Relaxed crystal structures

Ta3Mn8Al (P1), relaxed in r2SCAN:
{"group": "P1", "cell": {"a": 4.879, "b": 4.891, "c": 7.951, "alpha": 89.84, "beta": 89.82, "gamma": 60.4}, "sites": [["Ta", "1a", 0, 0, 0], ["Ta", "1a", 0.0019, 0.0053, 0.6279], ["Ta", "1a", 0.6675, 0.6686, 0.1355], ["Mn", "1a", 0.0067, 0.4834, 0.8168], ["Mn", "1a", 0.1463, 0.1447, 0.3178], ["Mn", "1a", 0.1553, 0.6589, 0.3174], ["Mn", "1a", 0.3297, 0.3298, 0.0648], ["Mn", "1a", 0.3344, 0.3387, 0.5657], ["Mn", "1a", 0.5118, 0.4856, 0.8166], ["Mn", "1a", 0.5242, 0.9596, 0.8138], ["Mn", "1a", 0.6619, 0.1519, 0.3161], ["Al", "1a", 0.6713, 0.6667, 0.5054]]}

Mn5AlGe2 (Cmcm), relaxed in r2SCAN:
{"group": "Cmcm", "cell": {"a": 12.525, "b": 7.218, "c": 5.011}, "sites": [["Mn", "8e", 0.3295, 0, 0], ["Mn", "4c", 0, 0.234, 0.25], ["Mn", "8g", 0.1192, 0.8791, 0.25], ["Al", "4c", 0, 0.5952, 0.25], ["Ge", "8g", 0.3042, 0.6983, 0.25]]}

Mn5AlGe2B (Cmcm), relaxed in r2SCAN:
{"group": "Cmcm", "cell": {"a": 12.582, "b": 7.221, "c": 4.986}, "sites": [["Mn", "8e", 0.3297, 0, 0], ["Mn", "4c", 0, 0.233, 0.25], ["Mn", "8g", 0.1202, 0.8835, 0.25], ["Al", "4c", 0, 0.595, 0.25], ["Ge", "8g", 0.3008, 0.7024, 0.25], ["B", "4a", 0, 0, 0]]}

Mn3CuAl4 (I4/mmm), relaxed in r2SCAN:
{"group": "I4/mmm", "cell": {"a": 5.564, "c": 7.005}, "sites": [["Mn", "2a", 0, 0, 0], ["Mn", "4c", 0, 0.5, 0], ["Cu", "2b", 0, 0, 0.5], ["Al", "8f", 0.25, 0.25, 0.25]]}

Mn3RhAl4 (Im-3m), relaxed in r2SCAN:
{"group": "Im-3m", "cell": {"a": 6.038}, "sites": [["Rh", "2a", 0, 0, 0], ["Mn", "6b", 0, 0.5, 0.5], ["Al", "8c", 0.25, 0.25, 0.25]]}

Mn4CuAl3 (I4/mmm), relaxed in r2SCAN:
{"group": "I4/mmm", "cell": {"a": 5.419, "c": 7.307}, "sites": [["Mn", "8f", 0.25, 0.25, 0.25], ["Cu", "2a", 0, 0, 0], ["Al", "2b", 0, 0, 0.5], ["Al", "4c", 0, 0.5, 0]]}

Mn4CuZnAl2 (P4/mmm), relaxed in r2SCAN:
{"group": "P4/mmm", "cell": {"a": 4.399, "c": 5.788}, "sites": [["Cu", "1a", 0, 0, 0], ["Zn", "1d", 0.5, 0.5, 0.5], ["Al", "1b", 0, 0, 0.5], ["Al", "1c", 0.5, 0.5, 0], ["Mn", "4i", 0, 0.5, 0.2461]]}

Mn4Zn3Al (Im-3m), relaxed in r2SCAN:
{"group": "Im-3m", "cell": {"a": 6.12}, "sites": [["Al", "2a", 0, 0, 0], ["Zn", "6b", 0, 0.5, 0.5], ["Mn", "8c", 0.25, 0.25, 0.25]]}

Mn3Zn2Al (P-3m1), relaxed in r2SCAN:
{"group": "P-3m1", "cell": {"a": 4.296, "c": 5.292}, "sites": [["Al", "1a", 0, 0, 0], ["Zn", "2d", "1/3", "2/3", 0.3221], ["Mn", "1b", 0, 0, 0.5], ["Mn", "2d", "1/3", "2/3", 0.8254]]}

Mn4CdZn2Al (I4/mmm), relaxed in r2SCAN:
{"group": "I4/mmm", "cell": {"a": 5.685, "c": 7.57}, "sites": [["Al", "2a", 0, 0, 0], ["Cd", "2b", 0, 0, 0.5], ["Zn", "4c", 0, 0.5, 0], ["Mn", "8f", 0.25, 0.25, 0.25]]}

Mn8Zn5Al3 (Pm-3m), relaxed in r2SCAN:
{"group": "Pm-3m", "cell": {"a": 6.106}, "sites": [["Zn", "1a", 0, 0, 0], ["Zn", "1b", 0.5, 0.5, 0.5], ["Al", "3c", 0, 0.5, 0.5], ["Zn", "3d", 0.5, 0, 0], ["Mn", "8g", 0.2488, 0.2488, 0.2488]]}

Mn3RhAl4 (P4/mmm), relaxed in r2SCAN:
{"group": "P4/mmm", "cell": {"a": 2.852, "c": 13.515}, "sites": [["Rh", "1a", 0, 0, 0], ["Mn", "2g", 0, 0, 0.2427], ["Mn", "1b", 0, 0, 0.5], ["Al", "2h", 0.5, 0.5, 0.1159], ["Al", "2h", 0.5, 0.5, 0.3703]]}

Mn3RhAl4 (P4/mmm), relaxed in r2SCAN:
{"group": "P4/mmm", "cell": {"a": 6.109, "c": 2.928}, "sites": [["Rh", "1a", 0, 0, 0], ["Mn", "1c", 0.5, 0.5, 0], ["Mn", "2f", 0, 0.5, 0], ["Al", "4k", 0.2436, 0.2436, 0.5]]}
